Relaxed structures: Cd(0001) on ZnF2(100) (rutile structure)

The metal film is strained to fit the substrate, and the learned potential PET-MAD placed it. DFT then relaxed the substrate's upper half and the film's two nearest planes, with the rest of the film rigid.

The interface (40 Cd, 40 F and 20 Zn atoms), relaxed in r2SCAN+rVV10:
100
Lattice="-4.6829 -6.2368 0 9.3658 -3.1184 0 0 0 31.7094" pbc="T T F"
F -2.964 -6.24 5.5
F 1.719 -6.24 5.5
F 6.402 -6.24 5.5
F 1.719 -3.122 5.5
F 6.402 -3.122 5.5
Zn 2.293 -7.799 6.481
Zn -2.39 -4.681 6.481
Zn 2.293 -4.681 6.481
Zn 6.976 -4.681 6.481
Zn 2.293 -1.563 6.481
F -1.305 -6.238 7.346
F 3.378 -6.238 7.346
F -1.305 -3.12 7.346
F 3.378 -3.12 7.346
F 8.061 -3.12 7.346
F 0.972 -7.797 7.964
F 5.655 -7.797 7.964
F 0.972 -4.678 7.964
F 5.655 -4.678 7.964
F 0.972 -1.56 7.964
Zn -0.002 -6.237 8.852
Zn 4.681 -6.237 8.852
Zn -0.002 -3.119 8.852
Zn 4.681 -3.119 8.852
Zn 9.364 -3.119 8.852
F 3.759 -7.796 9.776
F -0.923 -4.678 9.776
F 3.76 -4.678 9.776
F -0.923 -1.559 9.776
F 3.759 -1.559 9.776
F -3.295 -6.235 10.327
F 1.386 -6.243 10.339
F 6.073 -6.233 10.329
F 1.387 -3.122 10.33
F 6.071 -3.116 10.336
Zn 2.352 -7.8 11.223
Zn -2.337 -4.675 11.21
Zn 2.35 -4.681 11.211
Zn 7.032 -4.676 11.217
Zn 2.348 -1.559 11.207
F -1.33 -6.233 12.063
F 3.345 -6.24 12.082
F -1.332 -3.117 12.077
F 3.348 -3.121 12.069
F 8.032 -3.121 12.089
F 1.082 -7.806 12.801
F 5.768 -7.793 12.776
F 1.087 -4.679 12.78
F 5.764 -4.683 12.78
F 1.087 -1.552 12.768
Zn -0.027 -6.239 13.555
Zn 4.655 -6.237 13.577
Zn -0.012 -3.117 13.556
Zn 4.643 -3.125 13.572
Zn 9.35 -3.115 13.579
F 3.983 -7.798 14.537
F -0.722 -4.679 14.513
F 3.965 -4.676 14.529
F -0.675 -1.569 14.542
F 3.902 -1.551 14.494
Cd -0.685 -4.742 17.146
Cd 3.067 -1.32 17.073
Cd 2.135 -4.103 17.222
Cd 0.253 -1.932 17.211
Cd 1.188 -6.913 17.309
Cd 4.003 -6.297 17.345
Cd 6.811 -5.67 17.294
Cd -3.481 -5.375 17.293
Cd 4.942 -3.487 17.347
Cd 7.746 -2.86 17.276
Cd -0.369 -6.423 20.128
Cd 8.066 -4.554 20.146
Cd -2.235 -4.245 20.145
Cd 0.569 -3.616 20.123
Cd 3.375 -2.989 20.145
Cd 1.509 -0.815 20.138
Cd 4.322 -7.984 20.161
Cd 2.44 -5.792 20.164
Cd 5.257 -5.174 20.17
Cd 6.191 -2.364 20.17
Cd 1.208 -6.936 22.931
Cd 4.018 -6.312 22.931
Cd 6.828 -5.689 22.931
Cd -3.474 -5.377 22.931
Cd -0.665 -4.753 22.931
Cd 2.145 -4.13 22.931
Cd 4.955 -3.506 22.931
Cd 7.765 -2.882 22.931
Cd 0.272 -1.947 22.931
Cd 3.082 -1.323 22.931
Cd 4.33 -7.976 25.716
Cd -0.353 -6.416 25.716
Cd 2.457 -5.793 25.716
Cd 5.267 -5.169 25.716
Cd 8.077 -4.545 25.716
Cd -2.226 -4.233 25.716
Cd 0.584 -3.61 25.716
Cd 3.394 -2.986 25.716
Cd 6.204 -2.362 25.716
Cd 1.521 -0.803 25.716

The strained film alone (40 Cd atoms), relaxed in r2SCAN+rVV10:
40
Lattice="-4.6829 -6.2368 0 9.3658 -3.1184 0 0 0 31.7094" pbc="T T F"
Cd 3.063 -1.316 17.223
Cd 1.192 -6.92 17.309
Cd 4.001 -6.298 17.338
Cd 6.81 -5.673 17.319
Cd -3.49 -5.369 17.3
Cd -0.684 -4.742 17.263
Cd 2.13 -4.109 17.286
Cd 4.941 -3.493 17.324
Cd 7.746 -2.866 17.32
Cd 0.252 -1.934 17.279
Cd 4.328 -7.98 20.169
Cd -0.361 -6.423 20.154
Cd 2.448 -5.795 20.17
Cd 5.263 -5.173 20.171
Cd 8.072 -4.551 20.165
Cd -2.23 -4.242 20.167
Cd 0.577 -3.615 20.16
Cd 3.385 -2.99 20.162
Cd 6.197 -2.365 20.174
Cd 1.515 -0.812 20.166
Cd 1.208 -6.936 22.931
Cd 4.018 -6.312 22.931
Cd 6.828 -5.689 22.931
Cd -3.474 -5.377 22.931
Cd -0.665 -4.753 22.931
Cd 2.145 -4.13 22.931
Cd 4.955 -3.506 22.931
Cd 7.765 -2.882 22.931
Cd 0.272 -1.947 22.931
Cd 3.082 -1.323 22.931
Cd 4.33 -7.976 25.716
Cd -0.353 -6.416 25.716
Cd 2.457 -5.793 25.716
Cd 5.267 -5.169 25.716
Cd 8.077 -4.545 25.716
Cd -2.226 -4.233 25.716
Cd 0.584 -3.61 25.716
Cd 3.394 -2.986 25.716
Cd 6.204 -2.362 25.716
Cd 1.521 -0.803 25.716

The substrate's slab alone (40 F and 20 Zn atoms), relaxed in r2SCAN+rVV10:
60
Lattice="-4.6829 -6.2368 0 9.3658 -3.1184 0 0 0 31.7094" pbc="T T F"
F -2.964 -6.24 5.5
F 1.719 -6.24 5.5
F 6.402 -6.24 5.5
F 1.719 -3.122 5.5
F 6.402 -3.122 5.5
Zn 2.293 -7.799 6.481
Zn -2.39 -4.681 6.481
Zn 2.293 -4.681 6.481
Zn 6.976 -4.681 6.481
Zn 2.293 -1.563 6.481
F -1.305 -6.238 7.346
F 3.378 -6.238 7.346
F -1.305 -3.12 7.346
F 3.378 -3.12 7.346
F 8.061 -3.12 7.346
F 0.972 -7.797 7.964
F 5.655 -7.797 7.964
F 0.972 -4.678 7.964
F 5.655 -4.678 7.964
F 0.972 -1.56 7.964
Zn -0.002 -6.237 8.852
Zn 4.681 -6.237 8.852
Zn -0.002 -3.119 8.852
Zn 4.681 -3.119 8.852
Zn 9.364 -3.119 8.852
F 3.759 -7.796 9.776
F -0.923 -4.678 9.776
F 3.76 -4.678 9.776
F -0.923 -1.559 9.776
F 3.759 -1.559 9.776
F -3.265 -6.237 10.27
F 1.418 -6.237 10.27
F 6.101 -6.237 10.27
F 1.418 -3.118 10.27
F 6.101 -3.118 10.27
Zn 2.339 -7.797 11.193
Zn -2.344 -4.678 11.193
Zn 2.339 -4.678 11.193
Zn 7.022 -4.678 11.193
Zn 2.339 -1.56 11.193
F -1.37 -6.238 12.081
F 3.313 -6.238 12.081
F -1.37 -3.12 12.081
F 3.313 -3.12 12.081
F 7.996 -3.12 12.081
F 1.036 -7.798 12.697
F 5.718 -7.798 12.697
F 1.035 -4.679 12.697
F 5.718 -4.679 12.697
F 1.035 -1.561 12.697
Zn -0.048 -6.24 13.563
Zn 4.635 -6.24 13.563
Zn -0.048 -3.122 13.563
Zn 4.635 -3.122 13.563
Zn 9.318 -3.122 13.563
F 4.064 -7.8 14.545
F -0.619 -4.681 14.545
F 4.064 -4.681 14.545
F -0.619 -1.563 14.545
F 4.064 -1.563 14.545

The strained film alone (40 Cd atoms), relaxed in r2SCAN+rVV10:
40
Lattice="-4.6829 -6.2368 0 9.3658 -3.1184 0 0 0 31.7094" pbc="T T F"
Cd 1.199 -6.953 16.858
Cd 4.009 -6.33 16.858
Cd 6.819 -5.706 16.858
Cd -3.484 -5.394 16.858
Cd -0.674 -4.77 16.858
Cd 2.136 -4.147 16.858
Cd 4.946 -3.523 16.858
Cd 7.755 -2.9 16.858
Cd 0.263 -1.964 16.858
Cd 3.072 -1.34 16.858
Cd 4.327 -8.004 19.685
Cd -0.356 -6.445 19.685
Cd 2.454 -5.822 19.685
Cd 5.264 -5.198 19.685
Cd 8.073 -4.574 19.685
Cd -2.229 -4.262 19.685
Cd 0.581 -3.639 19.685
Cd 3.391 -3.015 19.685
Cd 6.2 -2.391 19.685
Cd 1.517 -0.832 19.685
Cd 1.212 -6.96 22.413
Cd 4.022 -6.336 22.413
Cd 6.831 -5.712 22.413
Cd -3.471 -5.4 22.413
Cd -0.661 -4.777 22.413
Cd 2.148 -4.153 22.413
Cd 4.958 -3.529 22.413
Cd 7.768 -2.906 22.413
Cd 0.275 -1.97 22.413
Cd 3.085 -1.347 22.413
Cd 4.334 -7.999 25.199
Cd -0.349 -6.44 25.199
Cd 2.461 -5.816 25.199
Cd 5.27 -5.192 25.199
Cd 8.08 -4.569 25.199
Cd -2.222 -4.257 25.199
Cd 0.587 -3.633 25.199
Cd 3.397 -3.01 25.199
Cd 6.207 -2.386 25.199
Cd 1.524 -0.827 25.199
